Relaxed structures: Fm-3m Al(110) on Pnma CsPbBr3(010)

6 cells of Al(110) on 1 of CsPbBr3(010), with [001] along [001]; the film is strained by −0.1% and −0.2% in the plane and +0.4% along its normal. The learned potential PET-MAD placed the film on the substrate, for up to three pairs of terminations. DFT then relaxed up to 6 Å on each side of the interface, with the rest of the substrate held and the rest of the film rigid, and the same atoms of each slab alone.

The interface (Al54Br24Cs8Pb8), relaxed in r2SCAN+rVV10:
94
Lattice="7.9385 0 0 0 8.429 0 0 0 48" pbc="T T F"
Br 0.334 0.029 6.889
Br 3.622 4.257 6.894
Cs 7.91 3.66 7.176
Cs 4.011 7.874 7.176
Br 5.485 1.664 9.495
Br 6.424 5.88 9.498
Pb 3.96 4.213 9.816
Pb 0.011 8.424 9.812
Br 1.503 2.573 10.285
Br 2.468 6.785 10.285
Cs 3.791 0.582 12.848
Br 4.482 4.184 12.848
Cs 0.179 4.796 12.848
Br 7.426 8.398 12.848
Br 1.507 2.561 15.378
Br 2.463 6.776 15.378
Pb 0 0 15.787
Pb 3.969 4.215 15.787
Br 5.476 1.653 16.195
Br 6.432 5.868 16.195
Br 0.513 0.031 18.726
Cs 7.76 3.633 18.726
Br 3.457 4.245 18.726
Cs 4.148 7.847 18.726
Br 5.476 1.653 21.257
Br 6.432 5.868 21.257
Pb 0 0 21.665
Pb 3.969 4.215 21.665
Br 1.507 2.561 22.073
Br 2.463 6.776 22.073
Cs 4.012 0.419 24.334
Cs 0.101 4.936 24.383
Br 7.692 0.194 24.634
Br 4.337 4.102 24.645
Br 6.016 6.486 27.329
Br 2.082 6.563 27.256
Br 0.422 3.434 27.491
Br 3.988 1.131 27.678
Pb 7.933 0.623 27.893
Pb 4.057 4.01 27.856
Al 1.985 6.531 29.744
Al 5.947 6.531 29.794
Al 5.811 0.943 29.942
Al 1.806 3.699 29.861
Al 2.087 0.907 29.974
Al 6.017 3.713 30.048
Al 3.929 5.137 31.243
Al 0.009 5.199 31.223
Al 3.957 7.858 31.242
Al 7.932 2.261 31.339
Al 3.932 2.375 31.347
Al 7.919 7.925 31.253
Al 1.964 0.884 32.779
Al 5.946 0.892 32.769
Al 5.939 3.746 32.792
Al 1.967 3.75 32.76
Al 1.968 6.535 32.774
Al 5.939 6.53 32.779
Al 3.957 2.302 34.125
Al 7.927 2.333 34.128
Al 3.953 5.129 34.134
Al 7.927 5.12 34.12
Al 3.958 7.947 34.118
Al 7.922 7.938 34.135
Al 1.968 0.914 35.631
Al 5.937 0.914 35.631
Al 1.968 3.724 35.631
Al 5.937 3.724 35.631
Al 1.968 6.534 35.631
Al 5.937 6.534 35.631
Al 3.951 2.316 37.072
Al 7.921 2.316 37.072
Al 3.951 5.126 37.072
Al 7.921 5.126 37.072
Al 3.951 7.936 37.072
Al 7.921 7.936 37.072
Al 1.968 0.909 38.446
Al 5.937 0.909 38.446
Al 1.968 3.719 38.446
Al 5.937 3.719 38.446
Al 1.968 6.528 38.446
Al 5.937 6.528 38.446
Al 3.953 2.307 39.921
Al 7.922 2.307 39.921
Al 3.953 5.117 39.921
Al 7.922 5.117 39.921
Al 3.953 7.926 39.921
Al 7.922 7.926 39.921
Al 1.97 0.9 41.245
Al 5.939 0.9 41.245
Al 1.97 3.71 41.245
Al 5.939 3.71 41.245
Al 1.97 6.52 41.245
Al 5.939 6.52 41.245

The strained slab of Fm-3m Al(110) alone (Al54), relaxed in r2SCAN+rVV10:
54
Lattice="7.9385 0 0 0 8.429 0 0 0 25.6" pbc="T T F"
Al 1.989 0.928 7.091
Al 5.958 0.928 7.091
Al 1.989 3.737 7.091
Al 5.958 3.737 7.091
Al 1.989 6.547 7.091
Al 5.958 6.547 7.091
Al 0.004 2.332 8.431
Al 3.973 2.332 8.431
Al 0.004 5.141 8.431
Al 3.973 5.141 8.431
Al 0.004 7.951 8.431
Al 3.973 7.951 8.431
Al 1.989 0.927 9.92
Al 5.958 0.927 9.92
Al 1.989 3.736 9.92
Al 5.958 3.736 9.92
Al 1.989 6.546 9.92
Al 5.958 6.546 9.92
Al 0.004 2.331 11.272
Al 3.973 2.331 11.272
Al 0.004 5.14 11.272
Al 3.973 5.14 11.272
Al 0.004 7.95 11.272
Al 3.973 7.95 11.272
Al 1.988 0.926 12.791
Al 5.958 0.926 12.791
Al 1.988 3.736 12.791
Al 5.958 3.736 12.791
Al 1.988 6.545 12.791
Al 5.958 6.545 12.791
Al 0.003 2.328 14.231
Al 3.972 2.328 14.231
Al 0.003 5.137 14.231
Al 3.972 5.137 14.231
Al 0.003 7.947 14.231
Al 3.972 7.947 14.231
Al 1.988 0.92 15.606
Al 5.958 0.92 15.606
Al 1.988 3.73 15.606
Al 5.958 3.73 15.606
Al 1.988 6.54 15.606
Al 5.958 6.54 15.606
Al 0.004 2.318 17.08
Al 3.974 2.318 17.08
Al 0.004 5.128 17.08
Al 3.974 5.128 17.08
Al 0.004 7.938 17.08
Al 3.974 7.938 17.08
Al 1.99 0.912 18.404
Al 5.959 0.912 18.404
Al 1.99 3.721 18.404
Al 5.959 3.721 18.404
Al 1.99 6.531 18.404
Al 5.959 6.531 18.404

The interface (Al54Br24Cs8Pb8), relaxed in r2SCAN+rVV10:
94
Lattice="7.9385 0 0 0 8.429 0 0 0 50.4" pbc="T T F"
Br 1.505 2.503 7.692
Br 2.477 6.724 7.692
Pb 3.928 4.142 7.914
Pb 0.044 8.354 7.914
Br 5.606 1.722 8.473
Br 6.309 5.936 8.479
Br 0.515 0.004 10.74
Br 3.457 4.221 10.744
Cs 7.768 3.653 10.791
Cs 4.153 7.87 10.789
Br 5.476 1.653 13.337
Br 6.432 5.868 13.337
Pb 0 0 13.745
Pb 3.969 4.215 13.745
Br 1.507 2.561 14.153
Br 2.463 6.776 14.153
Cs 3.791 0.582 16.684
Br 4.482 4.184 16.684
Cs 0.179 4.796 16.684
Br 7.426 8.398 16.684
Br 1.507 2.561 19.215
Br 2.463 6.776 19.215
Pb 0 0 19.623
Pb 3.969 4.215 19.623
Br 5.476 1.653 20.032
Br 6.432 5.868 20.032
Br 0.513 0.031 22.563
Cs 7.76 3.633 22.563
Br 3.457 4.245 22.563
Cs 4.148 7.847 22.563
Br 6.309 5.913 24.999
Br 5.406 1.701 25.085
Pb 7.82 0.041 25.547
Pb 3.91 4.249 25.522
Br 1.465 2.564 25.84
Br 2.325 6.721 25.821
Cs 7.85 4.817 28.091
Cs 3.625 0.568 28.184
Br 7.377 0.011 28.41
Br 4.301 4.26 28.649
Al 5.091 4.325 31.333
Al 1.204 1.532 31.495
Al 5.209 1.517 31.547
Al 1.22 7.142 31.487
Al 5.192 7.151 31.506
Al 1.259 4.33 31.55
Al 3.193 0.119 32.834
Al 7.186 0.113 32.84
Al 3.225 2.923 32.84
Al 7.141 2.957 32.8
Al 3.228 5.74 32.834
Al 7.137 5.717 32.78
Al 1.216 1.534 34.311
Al 5.189 1.525 34.33
Al 1.216 4.336 34.327
Al 5.19 4.335 34.31
Al 1.216 7.132 34.307
Al 5.188 7.141 34.317
Al 3.197 0.117 35.661
Al 7.178 0.117 35.66
Al 3.203 2.93 35.666
Al 7.172 2.927 35.66
Al 3.204 5.738 35.664
Al 7.171 5.741 35.655
Al 1.217 1.523 37.172
Al 5.186 1.523 37.172
Al 1.217 4.333 37.172
Al 5.186 4.333 37.172
Al 1.217 7.143 37.172
Al 5.186 7.143 37.172
Al 3.2 0.116 38.613
Al 7.17 0.116 38.613
Al 3.2 2.925 38.613
Al 7.17 2.925 38.613
Al 3.2 5.735 38.613
Al 7.17 5.735 38.613
Al 1.217 1.518 39.987
Al 5.186 1.518 39.987
Al 1.217 4.327 39.987
Al 5.186 4.327 39.987
Al 1.217 7.137 39.987
Al 5.186 7.137 39.987
Al 3.202 0.106 41.461
Al 7.171 0.106 41.461
Al 3.202 2.916 41.461
Al 7.171 2.916 41.461
Al 3.202 5.726 41.461
Al 7.171 5.726 41.461
Al 1.218 1.509 42.785
Al 5.188 1.509 42.785
Al 1.218 4.319 42.785
Al 5.188 4.319 42.785
Al 1.218 7.128 42.785
Al 5.188 7.128 42.785
